Relaxed structures from a DFT study of these cases:
- a 2-atom Ta cluster on graphene
- a single Ta adatom on graphene
- a 3-atom Ta cluster on graphene
- a 4-atom Ta cluster on graphene
- a 5-atom Ta cluster on graphene
- a 6-atom Ta cluster on graphene

They can include metastable forms and reference structures, such as a clean host or a free molecule. Learned potentials proposed many of the starting structures, and made any amorphous part.

A slab (C50Ta, net moment 4 μB), relaxed in r2SCAN+rVV10:
51
Lattice="12.2745 0 0 6.1372 10.63 0 0 0 18.5" pbc="T T F"
C 0.006 0.004 2.006
C 2.456 0 2.013
C 4.906 0.003 2.003
C 7.355 0.009 1.961
C 9.831 0.006 1.976
C 1.23 0.71 2.012
C 3.68 0.709 2.009
C 6.121 0.717 1.99
C 8.59 0.721 1.961
C 11.063 0.718 2.002
C 1.23 2.128 2.013
C 3.683 2.127 2.008
C 6.133 2.131 1.993
C 8.592 2.144 1.99
C 11.053 2.13 2.006
C 2.455 2.834 2.012
C 4.907 2.836 2.003
C 7.362 2.841 1.993
C 9.819 2.839 2.003
C 12.277 2.836 2.012
C 2.456 4.252 2.008
C 4.912 4.253 2.004
C 7.365 4.255 2.002
C 9.82 4.255 2.009
C 12.275 4.253 2.013
C 3.682 4.958 2.003
C 6.135 4.96 2.004
C 8.591 4.961 2.008
C 11.047 4.96 2.013
C 13.501 4.958 2.009
C 3.685 6.372 1.993
C 6.14 6.377 2.003
C 8.592 6.378 2.012
C 11.045 6.376 2.012
C 13.502 6.373 2.003
C 4.914 7.082 1.993
C 7.365 7.085 2.008
C 9.817 7.085 2.013
C 12.268 7.083 2.006
C 14.729 7.069 1.99
C 4.926 8.495 1.99
C 7.367 8.503 2.009
C 9.817 8.503 2.012
C 12.259 8.495 2.002
C 14.732 8.491 1.961
C 6.141 9.21 2.003
C 8.591 9.213 2.013
C 11.041 9.209 2.006
C 13.491 9.206 1.976
C 15.966 9.204 1.961
Ta 14.729 9.921 3.875

A slab (C50Ta, net moment 4.1 μB), relaxed in r2SCAN+rVV10:
51
Lattice="12.2745 0 0 6.1372 10.63 0 0 0 18.5" pbc="T T F"
C 2.456 0 2.008
C 4.91 0.003 2.007
C 7.365 0.003 2.005
C 9.819 0 2.007
C 1.228 0.706 2.007
C 3.682 0.708 2.008
C 6.137 0.71 2.007
C 8.593 0.708 2.006
C 11.047 0.706 2.006
C 1.228 2.12 2.003
C 3.684 2.124 2.007
C 6.137 2.126 2.008
C 8.59 2.124 2.005
C 11.046 2.12 2.001
C 2.46 2.831 2.002
C 4.911 2.834 2.007
C 7.364 2.834 2.006
C 9.815 2.831 2.001
C 12.274 2.817 1.998
C 2.47 4.243 1.997
C 9.804 4.243 1.996
C 12.274 4.239 1.973
C 4.912 4.251 2.006
C 7.362 4.251 2.005
C 3.688 4.958 2.001
C 6.137 4.962 2.007
C 8.587 4.958 2.001
C 11.036 4.954 1.972
C 13.513 4.955 1.972
C 3.688 6.38 2
C 6.137 6.377 2.007
C 8.587 6.38 2.001
C 11.036 6.384 1.972
C 13.513 6.384 1.972
C 4.912 7.088 2.005
C 7.362 7.088 2.006
C 9.804 7.096 1.998
C 12.275 7.099 1.972
C 14.745 7.096 1.995
C 4.911 8.505 2.006
C 7.364 8.505 2.007
C 9.815 8.507 2.002
C 12.274 8.522 1.997
C 14.734 8.508 2
C 6.137 9.213 2.008
C 8.59 9.214 2.007
C 11.046 9.219 2.002
C 13.503 9.219 2
C 15.959 9.214 2.005
C 6.137 10.629 2.007
Ta 12.275 5.67 3.889

A slab (C50Ta, net moment 3.3 μB), relaxed in PBEsol:
51
Lattice="12.294 0 0 6.147 10.6469 0 0 0 18.5294" pbc="T T F"
C 2.459 0 2.011
C 4.918 0.003 2.009
C 7.376 0.003 2.009
C 9.835 0 2.011
C 1.229 0.707 2.01
C 3.688 0.71 2.011
C 6.147 0.712 2.01
C 8.606 0.709 2.011
C 11.065 0.707 2.01
C 1.229 2.122 2.006
C 3.691 2.128 2.01
C 6.147 2.129 2.012
C 8.603 2.128 2.01
C 11.065 2.122 2.006
C 2.465 2.836 2.005
C 4.92 2.838 2.01
C 7.374 2.838 2.011
C 9.829 2.836 2.006
C 12.294 2.818 2.003
C 2.477 4.248 2.001
C 9.817 4.248 2.002
C 12.294 4.244 1.975
C 4.92 4.257 2.009
C 7.374 4.257 2.009
C 3.695 4.965 2.004
C 6.147 4.969 2.01
C 8.6 4.965 2.005
C 11.052 4.961 1.974
C 13.536 4.961 1.973
C 3.695 6.392 2.003
C 6.147 6.388 2.01
C 8.6 6.392 2.004
C 11.052 6.395 1.973
C 13.536 6.395 1.972
C 4.92 7.1 2.009
C 7.374 7.1 2.009
C 9.817 7.108 2.001
C 12.294 7.113 1.972
C 14.771 7.108 2
C 4.92 8.519 2.01
C 7.375 8.519 2.01
C 9.829 8.521 2.004
C 12.294 8.539 2
C 14.759 8.521 2.003
C 6.147 9.227 2.012
C 8.603 9.229 2.009
C 11.065 9.235 2.004
C 13.523 9.235 2.003
C 15.985 9.229 2.009
C 6.147 10.645 2.011
Ta 12.295 5.679 3.786

A slab (C50Ta, net moment 3.7 μB), relaxed in rev-vdW-DF2:
51
Lattice="12.3195 0 0 6.1598 10.669 0 0 0 18.5679" pbc="T T F"
C 2.464 0 2.018
C 4.928 0.003 2.015
C 7.392 0.003 2.015
C 9.855 0 2.018
C 1.232 0.708 2.016
C 3.695 0.711 2.018
C 6.16 0.713 2.017
C 8.624 0.711 2.018
C 11.088 0.708 2.016
C 1.232 2.127 2.009
C 3.698 2.132 2.016
C 6.16 2.134 2.02
C 8.621 2.132 2.016
C 11.087 2.127 2.008
C 2.47 2.842 2.008
C 4.929 2.844 2.018
C 7.39 2.844 2.018
C 9.85 2.842 2.008
C 12.32 2.826 2.002
C 2.481 4.258 2.001
C 4.93 4.266 2.016
C 7.389 4.266 2.016
C 9.839 4.258 2.001
C 12.319 4.254 1.972
C 3.702 4.976 2.008
C 6.16 4.98 2.018
C 8.618 4.976 2.008
C 11.076 4.972 1.971
C 13.563 4.972 1.971
C 3.701 6.405 2.007
C 6.16 6.401 2.018
C 8.618 6.405 2.008
C 11.076 6.408 1.971
C 13.563 6.408 1.971
C 4.93 7.114 2.015
C 7.389 7.114 2.016
C 9.839 7.122 2.001
C 12.319 7.126 1.969
C 14.8 7.122 2
C 4.929 8.536 2.017
C 7.39 8.536 2.018
C 9.85 8.539 2.008
C 14.789 8.539 2.007
C 12.319 8.555 2
C 6.16 9.247 2.02
C 8.621 9.248 2.016
C 16.018 9.248 2.015
C 11.087 9.253 2.007
C 13.552 9.253 2.007
C 6.16 10.667 2.018
Ta 12.32 5.691 3.841

A slab (C50Ta2), relaxed in r2SCAN+rVV10:
52
Lattice="12.2745 0 0 6.1372 10.63 0 0 0 18.5" pbc="T T F"
C 1.205 0.711 1.904
C 6.16 0.711 1.904
C 8.598 0.706 1.916
C 11.041 0.706 1.917
C 6.159 2.124 1.905
C 8.598 2.129 1.917
C 11.041 2.129 1.917
C 13.48 2.124 1.905
C 7.386 2.841 1.937
C 9.819 2.837 1.934
C 12.253 2.841 1.938
C 13.524 10.624 1.936
C 15.957 10.627 1.932
C 18.39 10.624 1.935
C 3.682 0.702 1.993
C 3.682 2.133 1.995
C 9.819 4.25 1.976
C 7.372 4.253 1.994
C 12.267 4.253 1.995
C 6.133 4.967 2.031
C 8.591 4.956 2.002
C 11.048 4.956 2.003
C 13.506 4.967 2.032
C 6.135 6.383 2.031
C 8.591 6.375 2.032
C 11.048 6.375 2.032
C 13.505 6.383 2.032
C 15.957 6.389 2.047
C 4.911 7.09 2.033
C 7.367 7.082 2.03
C 9.82 7.075 2.044
C 12.272 7.082 2.031
C 14.728 7.09 2.033
C 7.369 8.498 2.028
C 12.27 8.498 2.029
C 14.728 8.509 2.001
C 17.186 8.509 2.001
C 6.13 9.212 1.991
C 13.509 9.212 1.992
C 15.957 9.215 1.974
C 2.434 2.846 2.079
C 4.931 2.847 2.078
C 4.915 4.278 2.071
C 14.725 4.278 2.071
C 3.682 4.973 2.072
C 9.82 8.492 2.068
C 8.587 9.187 2.066
C 11.052 9.187 2.067
C 8.571 10.618 2.075
C 11.068 10.618 2.076
Ta 2.434 1.416 3.861
Ta 4.931 1.414 3.861

A slab (C50Ta2), relaxed in PBEsol:
52
Lattice="12.294 0 0 6.147 10.6469 0 0 0 18.5294" pbc="T T F"
C 1.206 0.713 1.904
C 6.171 0.713 1.903
C 8.612 0.708 1.912
C 11.058 0.708 1.912
C 6.171 2.126 1.903
C 8.612 2.131 1.912
C 11.058 2.131 1.912
C 13.5 2.126 1.904
C 7.397 2.845 1.934
C 9.835 2.842 1.928
C 12.274 2.845 1.934
C 13.544 10.641 1.934
C 15.982 10.645 1.928
C 18.421 10.641 1.934
C 3.688 0.706 1.979
C 3.688 2.133 1.979
C 7.383 4.259 1.995
C 9.835 4.256 1.972
C 12.288 4.259 1.995
C 6.143 4.975 2.037
C 8.604 4.963 2.002
C 11.066 4.963 2.002
C 13.528 4.974 2.037
C 6.144 6.393 2.035
C 8.604 6.385 2.035
C 11.066 6.385 2.035
C 13.526 6.393 2.035
C 4.919 7.101 2.036
C 7.379 7.093 2.035
C 12.291 7.093 2.035
C 14.752 7.101 2.036
C 7.381 8.511 2.036
C 12.29 8.511 2.036
C 14.751 8.523 2.002
C 17.213 8.523 2.002
C 6.141 9.227 1.995
C 13.53 9.227 1.995
C 15.982 9.23 1.973
C 2.436 2.849 2.099
C 4.941 2.849 2.099
C 4.922 4.284 2.083
C 14.748 4.284 2.083
C 3.688 4.981 2.081
C 15.982 6.4 2.051
C 9.835 7.086 2.05
C 9.835 8.505 2.08
C 8.601 9.202 2.082
C 11.069 9.202 2.082
C 8.583 10.637 2.099
C 11.088 10.637 2.098
Ta 2.477 1.419 3.841
Ta 4.899 1.419 3.841

A slab (C50Ta2), relaxed in rev-vdW-DF2:
52
Lattice="12.3195 0 0 6.1598 10.669 0 0 0 18.5679" pbc="T T F"
C 1.209 0.715 1.899
C 6.183 0.715 1.902
C 8.63 0.709 1.915
C 11.082 0.71 1.914
C 6.183 2.13 1.902
C 8.63 2.136 1.915
C 11.082 2.136 1.914
C 13.528 2.13 1.9
C 9.855 2.847 1.933
C 7.411 2.851 1.935
C 12.3 2.851 1.934
C 13.571 10.663 1.935
C 16.015 10.667 1.933
C 18.46 10.663 1.933
C 3.696 0.708 1.98
C 3.696 2.137 1.98
C 7.398 4.268 2.001
C 9.855 4.265 1.98
C 12.313 4.268 2
C 6.155 4.984 2.043
C 8.622 4.974 2.011
C 11.089 4.974 2.011
C 13.556 4.984 2.042
C 6.157 6.406 2.044
C 8.622 6.398 2.045
C 11.089 6.398 2.045
C 13.554 6.406 2.044
C 4.929 7.116 2.045
C 7.394 7.108 2.043
C 12.317 7.108 2.043
C 14.782 7.116 2.046
C 7.396 8.53 2.041
C 12.315 8.53 2.042
C 14.782 8.54 2.011
C 17.249 8.54 2.011
C 6.154 9.246 2
C 13.558 9.246 2
C 16.015 9.249 1.98
C 2.442 2.853 2.096
C 4.95 2.853 2.098
C 4.932 4.291 2.086
C 14.779 4.291 2.085
C 3.696 4.989 2.086
C 16.015 6.412 2.06
C 9.856 7.102 2.059
C 9.856 8.525 2.084
C 8.619 9.223 2.084
C 11.092 9.223 2.084
C 8.601 10.661 2.096
C 11.11 10.661 2.097
Ta 2.481 1.422 3.881
Ta 4.909 1.422 3.883

A slab (C50Ta3), relaxed in r2SCAN+rVV10:
53
Lattice="12.2745 0 0 6.1372 10.63 0 0 0 18.5" pbc="T T F"
C 4.904 4.237 1.921
C 3.67 4.947 1.913
C 6.153 4.957 1.923
C 6.154 6.381 1.915
C 15.95 6.389 1.912
C 4.904 7.1 1.914
C 7.364 0.003 2.036
C 9.818 0.008 2.037
C 12.274 0.004 2.02
C 1.225 0.706 2.032
C 3.68 0.698 2.037
C 6.136 0.708 2.021
C 8.589 0.71 2.036
C 11.045 0.711 2.033
C 3.682 2.115 2.015
C 6.141 2.118 1.983
C 8.595 2.126 2.021
C 11.046 2.126 2.037
C 13.493 2.119 2.031
C 2.442 2.826 2.007
C 4.906 2.809 1.968
C 7.371 2.826 1.984
C 9.822 2.833 2.034
C 12.27 2.832 2.027
C 7.389 4.242 1.97
C 9.831 4.249 2.037
C 14.706 4.237 1.955
C 12.273 4.25 2.012
C 8.603 4.955 2.016
C 11.048 4.961 2.031
C 13.491 4.956 1.974
C 8.605 6.384 2.008
C 11.05 6.38 2.032
C 13.496 6.383 1.982
C 7.388 7.099 1.955
C 9.828 7.09 2.031
C 12.272 7.089 2.02
C 14.707 7.099 1.963
C 7.374 8.511 1.975
C 9.824 8.507 2.027
C 12.273 8.507 2.033
C 14.72 8.513 2.013
C 17.186 8.53 1.967
C 6.137 9.221 1.984
C 8.594 9.213 2.013
C 11.047 9.214 2.037
C 13.495 9.217 2.036
C 15.954 9.226 2.014
C 8.593 10.629 2.031
C 11.048 10.628 2.034
Ta 4.19 4.433 4.11
Ta 6.334 5.672 4.113
Ta 4.178 6.927 4.092

A slab (C50Ta3, net moment 2 μB), relaxed in r2SCAN+rVV10:
53
Lattice="12.2745 0 0 6.1372 10.63 0 0 0 18.5" pbc="T T F"
C 8.581 2.146 1.939
C 9.808 2.855 1.942
C 7.361 4.258 1.937
C 6.134 4.959 1.949
C 8.589 4.967 1.937
C 6.14 6.372 1.937
C 8.595 6.38 1.949
C 7.369 7.081 1.937
C 4.921 8.484 1.939
C 6.149 9.193 1.942
C 2.462 0.003 2.025
C 3.683 0.71 2.029
C 6.13 0.706 2.022
C 8.571 0.715 2.032
C 11.052 0.711 1.991
C 3.685 2.128 2.03
C 6.133 2.13 1.992
C 11.052 2.147 2.04
C 2.46 2.838 2.041
C 4.909 2.836 2.003
C 7.35 2.846 1.954
C 2.458 4.253 2.03
C 4.91 4.253 1.983
C 9.818 4.271 1.955
C 12.28 4.257 2.026
C 3.683 4.96 2.003
C 11.046 4.966 1.993
C 13.503 4.96 2.029
C 3.683 6.372 1.992
C 11.047 6.379 2.003
C 13.501 6.378 2.028
C 4.912 7.068 1.954
C 9.819 7.086 1.982
C 12.271 7.086 2.028
C 14.723 7.082 2.022
C 7.38 8.493 1.955
C 9.82 8.503 2.003
C 12.269 8.501 2.038
C 14.717 8.494 2.047
C 8.597 9.209 1.993
C 11.045 9.211 2.028
C 13.494 9.208 2.049
C 15.952 9.192 2.032
C 6.158 10.623 2.039
C 11.046 10.629 2.028
C 13.487 10.625 2.047
C 15.951 10.627 1.987
C 1.242 0.714 2.053
C 1.236 2.131 2.054
C 12.287 2.845 2.053
Ta 9.831 1.398 3.988
Ta 17.174 9.941 3.987
Ta 10.493 0.389 6.203

A slab (C50Ta3, net moment 1 μB), relaxed in r2SCAN+rVV10:
53
Lattice="12.2745 0 0 6.1372 10.63 0 0 0 18.5" pbc="T T F"
C 4.913 4.257 1.932
C 3.685 4.967 1.929
C 6.139 4.958 1.942
C 6.135 6.372 1.935
C 15.954 6.381 1.935
C 4.906 7.081 1.93
C 9.813 0.002 2.021
C 3.705 0.714 2.034
C 6.145 0.709 2.012
C 8.591 0.712 2.019
C 3.696 2.14 1.95
C 6.145 2.127 1.984
C 8.591 2.127 2.022
C 4.92 2.842 1.954
C 7.366 2.836 1.993
C 9.816 2.836 2.037
C 2.462 2.855 1.959
C 7.365 4.251 1.974
C 9.819 4.252 2.024
C 12.27 4.257 2.024
C 14.731 4.27 1.952
C 8.591 4.958 1.996
C 11.043 4.96 2.023
C 13.501 4.968 1.985
C 8.593 6.371 1.99
C 11.048 6.378 2.02
C 13.502 6.381 1.986
C 7.362 7.072 1.959
C 9.822 7.08 2.02
C 12.274 7.086 2.015
C 14.729 7.088 1.964
C 7.358 8.485 1.96
C 9.829 8.495 2.046
C 12.278 8.503 2.024
C 14.728 8.504 1.985
C 17.171 8.494 1.953
C 6.123 9.196 1.961
C 8.598 9.194 2.038
C 11.053 9.209 2.043
C 13.503 9.213 2.012
C 15.95 9.21 1.983
C 8.606 10.623 2.024
C 11.061 10.627 2.039
C 13.504 10.629 2.015
C 1.228 0.708 2.066
C 11.031 0.713 2.064
C 11.039 2.131 2.061
C 13.5 2.151 2.07
C 12.263 2.846 2.066
C 18.387 10.62 2.073
Ta 2.323 1.468 4.041
Ta 7.287 10.005 4.038
Ta 1.006 0.817 6.088

A slab (C50Ta3, net moment 1 μB), relaxed in r2SCAN+rVV10:
53
Lattice="12.2745 0 0 6.1372 10.63 0 0 0 18.5" pbc="T T F"
C 6.145 0.701 2.006
C 8.592 0.709 1.967
C 11.039 0.701 2.006
C 3.702 2.137 2.026
C 6.151 2.129 1.994
C 8.592 2.126 1.973
C 11.033 2.129 1.994
C 13.483 2.137 2.026
C 4.932 2.847 1.993
C 7.37 2.837 1.975
C 9.814 2.837 1.975
C 12.253 2.847 1.992
C 4.92 4.262 1.994
C 7.368 4.254 1.966
C 9.816 4.254 1.967
C 12.265 4.262 1.994
C 3.679 4.971 2.006
C 6.142 4.964 1.975
C 8.592 4.961 1.961
C 11.042 4.964 1.975
C 13.505 4.971 2.006
C 6.137 6.378 1.972
C 8.592 6.374 1.966
C 11.047 6.378 1.973
C 13.502 6.384 1.973
C 15.956 6.384 1.972
C 4.91 7.087 1.966
C 7.364 7.081 1.975
C 9.82 7.081 1.976
C 12.275 7.087 1.967
C 14.729 7.091 1.969
C 7.361 8.491 1.994
C 9.824 8.491 1.995
C 12.28 8.502 1.973
C 14.729 8.504 1.964
C 17.179 8.502 1.972
C 6.127 9.21 2.006
C 8.592 9.187 1.993
C 11.058 9.21 2.007
C 13.505 9.211 1.969
C 15.953 9.211 1.968
C 8.592 10.608 2.027
C 13.507 10.627 1.973
C 15.952 10.627 1.972
C 14.729 4.282 2.056
C 11.073 10.615 2.057
C 18.386 10.615 2.056
C 1.22 0.704 2.179
C 3.69 0.704 2.18
C 2.455 2.844 2.179
Ta 2.455 0.002 4.231
Ta 1.228 2.125 4.23
Ta 3.68 2.126 4.231

A slab (C50Ta3, net moment 1.3 μB), relaxed in r2SCAN+rVV10:
53
Lattice="12.2745 0 0 6.1372 10.63 0 0 0 18.5" pbc="T T F"
C 7.361 4.258 1.93
C 6.134 4.959 1.939
C 8.589 4.967 1.929
C 6.14 6.371 1.93
C 8.596 6.38 1.939
C 7.369 7.081 1.929
C 2.462 0 2.022
C 3.683 0.71 2.025
C 6.13 0.709 2.022
C 8.57 0.716 2.044
C 11.053 0.712 2.033
C 3.683 2.127 2.024
C 6.13 2.129 1.986
C 8.577 2.143 1.952
C 11.051 2.149 2.047
C 2.457 2.836 2.036
C 4.907 2.836 1.994
C 7.351 2.844 1.952
C 9.812 2.856 1.952
C 2.456 4.252 2.024
C 4.908 4.251 1.973
C 9.818 4.269 1.952
C 12.278 4.258 2.022
C 3.682 4.958 1.994
C 11.048 4.968 1.986
C 13.504 4.961 2.025
C 3.681 6.371 1.986
C 11.047 6.381 1.993
C 13.5 6.378 2.025
C 4.911 7.071 1.952
C 9.821 7.088 1.972
C 12.273 7.086 2.023
C 14.726 7.08 2.022
C 4.917 8.483 1.952
C 7.378 8.495 1.952
C 9.822 8.503 1.993
C 12.272 8.503 2.035
C 6.152 9.196 1.952
C 8.599 9.21 1.986
C 11.046 9.212 2.023
C 15.952 9.19 2.044
C 6.159 10.622 2.047
C 11.046 10.629 2.025
C 15.95 10.626 2.03
C 1.241 0.712 2.056
C 1.235 2.13 2.055
C 12.284 2.845 2.056
C 14.72 8.494 2.053
C 13.495 9.209 2.054
C 13.488 10.627 2.054
Ta 9.845 1.39 4.023
Ta 17.173 9.957 4.023
Ta 10.495 0.39 6.235

A slab (C50Ta3, net moment 1.3 μB), relaxed in r2SCAN+rVV10:
53
Lattice="12.2745 0 0 6.1372 10.63 0 0 0 18.5" pbc="T T F"
C 11.051 6.384 1.931
C 9.822 7.093 1.929
C 12.277 7.085 1.94
C 9.816 8.506 1.935
C 12.271 8.498 1.932
C 11.043 9.207 1.929
C 2.452 -0.001 1.985
C 1.228 0.708 2.013
C 3.676 0.706 1.983
C 6.123 0.691 1.962
C 8.598 0.688 2.046
C 11.054 0.705 2.047
C 1.229 2.125 2.015
C 3.675 2.127 2.019
C 8.603 2.12 2.034
C 11.061 2.123 2.046
C 2.454 2.837 2.018
C 9.842 2.841 2.041
C 12.283 2.836 2.014
C 9.834 4.268 1.955
C 12.281 4.254 1.984
C 14.728 4.253 2.019
C 3.679 4.963 2.035
C 8.6 4.982 1.961
C 11.059 4.97 1.954
C 13.504 4.962 1.991
C 6.133 6.384 2.024
C 8.594 6.395 1.954
C 13.503 6.377 1.972
C 15.955 6.378 2.022
C 4.907 7.086 2.022
C 7.364 7.094 1.986
C 14.729 7.084 1.993
C 4.911 8.503 2.02
C 7.364 8.507 1.987
C 14.73 8.497 1.988
C 6.138 9.213 2.015
C 8.591 9.214 1.965
C 13.5 9.198 1.958
C 15.96 9.206 2.02
C 6.14 10.628 2.025
C 11.033 10.62 1.954
C 13.495 10.61 1.96
C 6.114 2.116 2.063
C 4.894 2.839 2.061
C 7.362 2.836 2.056
C 4.902 4.256 2.06
C 7.361 4.276 2.065
C 6.126 4.972 2.064
C 15.967 10.62 2.051
Ta 7.324 1.48 4.035
Ta 8.508 3.554 4.038
Ta 7.466 2.773 6.189

A slab (C50Ta3, net moment 0.7 μB), relaxed in PBEsol:
53
Lattice="12.294 0 0 6.147 10.6469 0 0 0 18.5294" pbc="T T F"
C 6.155 0.703 2.013
C 8.606 0.71 1.967
C 11.057 0.703 2.013
C 3.707 2.14 2.027
C 6.161 2.133 1.999
C 8.606 2.129 1.972
C 11.051 2.133 1.999
C 13.505 2.14 2.027
C 7.382 2.842 1.975
C 9.829 2.842 1.976
C 4.941 2.853 1.999
C 12.27 2.853 2
C 4.928 4.269 1.998
C 7.38 4.261 1.965
C 9.832 4.261 1.965
C 12.284 4.269 1.999
C 3.686 4.979 2.012
C 6.152 4.972 1.975
C 8.606 4.969 1.958
C 11.059 4.972 1.976
C 13.526 4.979 2.012
C 6.147 6.388 1.972
C 8.606 6.384 1.965
C 11.065 6.388 1.973
C 13.524 6.395 1.975
C 15.982 6.395 1.974
C 4.918 7.098 1.967
C 7.376 7.092 1.975
C 9.836 7.092 1.975
C 12.294 7.098 1.967
C 14.753 7.102 1.97
C 7.373 8.504 1.998
C 9.839 8.504 1.999
C 12.3 8.515 1.975
C 14.753 8.518 1.964
C 17.206 8.515 1.974
C 6.137 9.224 2.012
C 8.606 9.2 1.999
C 11.075 9.224 2.013
C 13.527 9.226 1.97
C 15.979 9.226 1.97
C 8.606 10.626 2.029
C 13.529 10.644 1.975
C 15.977 10.644 1.975
C 14.753 4.289 2.068
C 11.091 10.632 2.07
C 18.415 10.632 2.068
C 1.222 0.706 2.187
C 3.696 0.706 2.189
C 2.459 2.848 2.185
Ta 3.689 2.131 4.203
Ta 13.522 2.131 4.203
Ta 8.606 10.645 4.204

A slab (C50Ta3, net moment 0.8 μB), relaxed in rev-vdW-DF2:
53
Lattice="12.3195 0 0 6.1598 10.669 0 0 0 18.5679" pbc="T T F"
C 6.167 0.704 2.015
C 8.624 0.711 1.972
C 11.08 0.704 2.015
C 6.173 2.138 1.999
C 8.624 2.134 1.973
C 11.075 2.138 1.999
C 7.397 2.848 1.975
C 9.85 2.848 1.975
C 4.951 2.859 2.004
C 12.296 2.859 2.003
C 4.938 4.277 1.998
C 7.395 4.27 1.964
C 9.852 4.27 1.965
C 12.31 4.277 1.998
C 3.693 4.989 2.014
C 6.165 4.982 1.974
C 8.624 4.979 1.958
C 11.083 4.982 1.975
C 13.554 4.989 2.014
C 6.16 6.401 1.973
C 8.624 6.398 1.964
C 11.087 6.401 1.974
C 13.552 6.407 1.98
C 16.015 6.407 1.979
C 4.928 7.113 1.971
C 7.391 7.107 1.974
C 9.856 7.107 1.975
C 12.319 7.113 1.972
C 14.784 7.116 1.977
C 7.389 8.522 1.999
C 9.859 8.522 1.999
C 12.324 8.533 1.98
C 14.783 8.535 1.973
C 17.243 8.533 1.98
C 6.15 9.244 2.015
C 8.624 9.219 2.005
C 11.097 9.244 2.015
C 13.555 9.245 1.978
C 16.012 9.245 1.977
C 13.556 10.666 1.98
C 16.011 10.666 1.98
C 3.714 2.144 2.056
C 13.533 2.144 2.055
C 14.783 4.296 2.068
C 8.624 10.648 2.057
C 11.112 10.655 2.069
C 18.455 10.655 2.069
C 1.223 0.706 2.195
C 3.704 0.706 2.195
C 2.464 2.855 2.193
Ta 3.699 2.137 4.273
Ta 13.547 2.136 4.272
Ta 8.624 10.666 4.274

A slab (C50Ta3, net moment 1.2 μB), relaxed in PBEsol:
53
Lattice="12.294 0 0 6.147 10.6469 0 0 0 18.5294" pbc="T T F"
C 7.372 4.265 1.925
C 6.143 4.966 1.934
C 8.603 4.975 1.925
C 6.151 6.381 1.925
C 8.61 6.39 1.933
C 7.381 7.092 1.925
C 2.466 0 2.028
C 3.689 0.711 2.029
C 6.139 0.71 2.027
C 11.07 0.713 2.038
C 3.689 2.13 2.027
C 6.139 2.132 1.987
C 8.59 2.148 1.958
C 2.461 2.841 2.041
C 4.915 2.84 1.993
C 7.362 2.849 1.953
C 9.827 2.862 1.958
C 2.459 4.259 2.027
C 4.916 4.258 1.969
C 9.834 4.276 1.952
C 12.298 4.265 2.028
C 3.688 4.966 1.993
C 11.066 4.976 1.987
C 13.526 4.969 2.029
C 3.686 6.38 1.987
C 11.065 6.391 1.992
C 13.522 6.388 2.028
C 4.919 7.081 1.952
C 9.837 7.099 1.969
C 12.293 7.098 2.026
C 14.749 7.091 2.027
C 4.926 8.495 1.957
C 7.391 8.507 1.953
C 9.838 8.517 1.992
C 12.292 8.516 2.04
C 6.162 9.209 1.958
C 8.613 9.225 1.987
C 11.064 9.227 2.026
C 11.064 10.645 2.028
C 15.975 10.643 2.035
C 1.244 0.713 2.067
C 8.584 0.719 2.054
C 1.237 2.134 2.066
C 11.068 2.153 2.057
C 12.304 2.85 2.067
C 14.743 8.507 2.065
C 13.516 9.223 2.064
C 15.979 9.204 2.054
C 6.169 10.638 2.057
C 13.509 10.644 2.064
Ta 9.858 1.395 3.996
Ta 17.202 9.97 3.995
Ta 10.515 0.392 6.202

A slab (C50Ta3, net moment 1.2 μB), relaxed in rev-vdW-DF2:
53
Lattice="12.3195 0 0 6.1598 10.669 0 0 0 18.5679" pbc="T T F"
C 7.388 4.273 1.933
C 6.156 4.977 1.943
C 8.621 4.985 1.932
C 6.163 6.395 1.933
C 8.627 6.403 1.942
C 7.396 7.107 1.932
C 2.471 0 2.031
C 3.697 0.713 2.035
C 6.152 0.712 2.03
C 11.093 0.714 2.043
C 3.696 2.134 2.034
C 6.152 2.136 1.992
C 8.609 2.15 1.955
C 2.466 2.846 2.047
C 4.925 2.846 2.002
C 7.379 2.854 1.955
C 9.848 2.866 1.955
C 2.464 4.268 2.034
C 4.926 4.267 1.98
C 9.854 4.283 1.955
C 12.323 4.274 2.031
C 3.695 4.976 2.002
C 11.089 4.986 1.992
C 13.553 4.979 2.035
C 3.694 6.394 1.992
C 11.088 6.404 2.001
C 13.55 6.401 2.034
C 4.929 7.097 1.955
C 9.857 7.114 1.979
C 12.319 7.113 2.033
C 14.78 7.106 2.03
C 4.935 8.514 1.955
C 7.405 8.526 1.955
C 9.858 8.534 2.001
C 12.318 8.534 2.045
C 6.174 9.23 1.956
C 8.631 9.244 1.992
C 11.087 9.246 2.033
C 11.087 10.668 2.034
C 16.009 10.665 2.04
C 1.245 0.714 2.066
C 8.603 0.72 2.053
C 1.238 2.138 2.067
C 11.09 2.156 2.055
C 12.329 2.855 2.066
C 14.774 8.525 2.063
C 13.545 9.243 2.064
C 16.012 9.225 2.053
C 6.18 10.66 2.055
C 13.538 10.666 2.063
Ta 9.88 1.398 4.044
Ta 17.238 9.991 4.044
Ta 10.537 0.394 6.263

A slab (C50Ta4, net moment 1 μB), relaxed in r2SCAN+rVV10:
54
Lattice="12.2745 0 0 6.1372 10.63 0 0 0 18.5" pbc="T T F"
C 4.913 4.285 1.905
C 7.382 4.264 1.947
C 3.671 4.976 1.922
C 6.149 4.976 1.915
C 6.146 6.393 1.912
C 15.95 6.393 1.925
C 4.908 7.095 1.914
C 7.368 7.089 1.943
C 4.908 8.502 1.936
C 6.135 9.208 1.947
C 1.22 0.691 1.998
C 8.595 0.694 2.024
C 11.045 0.704 1.983
C 3.664 2.133 1.987
C 6.157 2.135 2.008
C 8.605 2.128 2.023
C 11.048 2.124 2.015
C 13.492 2.126 2.009
C 2.429 2.842 1.955
C 7.388 2.844 1.968
C 9.824 2.835 2.02
C 12.267 2.835 2.016
C 9.825 4.254 2.004
C 12.271 4.252 2.008
C 14.716 4.264 1.957
C 8.602 4.966 1.973
C 11.047 4.96 2.01
C 13.493 4.965 1.985
C 8.598 6.379 1.974
C 11.048 6.374 2.019
C 13.5 6.379 1.989
C 9.821 7.08 2.016
C 12.274 7.081 2.025
C 14.725 7.09 1.962
C 7.362 8.504 1.954
C 9.822 8.492 2.046
C 14.732 8.506 1.977
C 8.583 9.21 2.006
C 13.509 9.211 2.031
C 15.956 9.209 1.961
C 6.132 10.623 1.967
C 8.566 10.609 2.044
C 15.961 10.625 1.982
C 4.908 2.856 2.104
C 12.277 8.491 2.056
C 11.046 9.183 2.072
C 11.047 10.608 2.112
C 13.527 10.614 2.075
C 3.673 0.705 2.198
C 6.143 0.706 2.218
Ta 3.457 2.242 4.17
Ta 6.289 2.249 4.208
Ta 4.865 4.296 4.197
Ta 4.886 0.186 4.301
